Relaxed point defects in Lu2MnZrO6 (P21/c)

Each is one defect in a periodic cell, named by the atoms that it adds and removes. Nearby atoms may have rearranged, and its site needn't be the most stable one. Unless it was free, the lattice is the bulk crystal's, which may come from another functional.

One O vacancy (Lu24Mn12O71Zr12), relaxed in r2SCAN+U:
119
Lattice="5.5478 0 8.2798 0 -11.2735 0 16.0799 -11.2735 0.1515" pbc="T T T"
Mn 0.038 -11.201 0.022
Zr 2.689 -2.822 0.037
Zr 8.037 -14.087 0.079
Zr 13.402 -14.079 0.137
Mn 5.399 -11.211 0.053
Mn 10.755 -11.195 0.117
O 4.306 -12.928 0.566
O 9.663 -12.922 0.604
O 15.03 -12.923 0.666
O 4.297 -7.299 0.684
O 9.662 -7.293 0.724
O 3.744 -10.057 0.751
O 9.104 -10.048 0.815
O 15.021 -18.571 0.866
O 9.048 -15.713 0.937
O 14.466 -10.05 0.883
O 3.69 -4.455 0.897
O 14.413 -15.715 0.978
O 1.873 -7.995 1.915
Lu 5.312 -3.119 1.91
Lu 10.665 -14.372 1.961
Lu 16.035 -14.391 1.996
O 7.302 -13.595 2.029
O 7.239 -7.978 1.963
O 12.564 -7.948 1.96
O 1.944 -2.334 1.989
O 12.668 -13.603 2.092
Lu 2.929 -11.582 2.075
Lu 8.291 -11.576 2.14
Lu 5.231 -8.774 2.057
Lu 10.597 -8.758 2.112
Lu 15.948 -20.062 2.2
Lu 13.635 -11.571 2.208
O 6.246 -10.821 2.207
Lu 2.865 -6.004 2.211
O 16.959 -22.103 2.313
Lu 13.527 -17.248 2.259
O 11.596 -10.818 2.252
Lu 8.235 -5.985 2.25
O 6.212 -5.125 2.334
O 11.53 -16.389 2.372
O 16.903 -16.427 2.441
O 4.427 -1.701 3.346
O 9.788 -12.961 3.405
O 15.155 -12.998 3.458
O 3.824 -10.196 3.536
O 4.419 -7.312 3.454
O 9.772 -7.302 3.499
O 9.18 -10.19 3.606
O 14.543 -10.198 3.679
O 3.638 -4.681 3.811
O 14.34 -16.021 3.904
O 8.987 -4.678 3.869
Mn 8.083 -14.082 4.1
Mn 13.449 -14.101 4.149
Zr 5.466 -11.317 4.123
Mn 2.788 -8.484 4.131
Mn 2.735 -2.808 4.06
Zr 10.796 -16.868 4.246
Zr 10.838 -11.288 4.182
Zr 16.193 -11.332 4.233
Mn 8.151 -8.474 4.184
Zr 5.449 -5.594 4.189
Zr 16.171 -16.84 4.314
Mn 13.727 -8.358 4.336
O 7.057 -6.771 4.73
O 17.781 -18.034 4.816
O 7.092 -12.392 4.792
O 12.461 -12.39 4.816
O 12.398 -6.786 4.783
O 17.812 -12.407 4.91
O 6.511 -9.64 4.865
O 11.912 -9.625 4.908
O 17.244 -20.931 4.976
O 6.458 -3.966 5.035
O 11.831 -15.244 5.076
O 17.184 -15.242 5.148
O 4.664 -0.442 6.035
Lu 13.427 -16.586 6.114
O 10.034 -11.707 6.091
O 15.385 -11.714 6.142
O 4.714 -6.098 6.15
Lu 8.064 -5.303 6.072
O 15.433 -17.358 6.247
Lu 18.808 -16.577 6.17
Lu 8.017 -10.917 6.173
Lu 13.377 -10.908 6.201
Lu 5.708 -8.124 6.202
Lu 11.073 -8.125 6.244
O 10.058 -6.093 6.193
Lu 16.429 -19.382 6.298
Lu 18.735 -10.914 6.282
Lu 11.011 -13.695 6.386
O 9.025 -8.873 6.357
O 14.388 -8.873 6.421
Lu 5.652 -2.421 6.354
O 19.752 -20.147 6.464
O 14.349 -14.573 6.498
Lu 16.366 -13.689 6.464
O 8.993 -3.294 6.459
O 19.71 -14.561 6.557
O 7.189 -6.735 7.511
O 17.934 -17.989 7.604
O 7.207 -12.387 7.577
O 12.56 -12.387 7.599
O 6.619 -9.523 7.642
O 12.555 -6.731 7.553
O 17.921 -12.379 7.682
O 11.969 -9.508 7.71
O 17.346 -9.513 7.754
O 6.436 -3.765 7.942
O 11.786 -15.03 7.983
O 17.151 -15.022 8.047
Mn 10.84 -5.621 8.232
Mn 16.213 -16.886 8.299
Zr 8.239 -8.392 8.267
Zr 13.596 -8.387 8.333
Zr 18.965 -19.66 8.379
Mn 21.567 -16.908 8.36
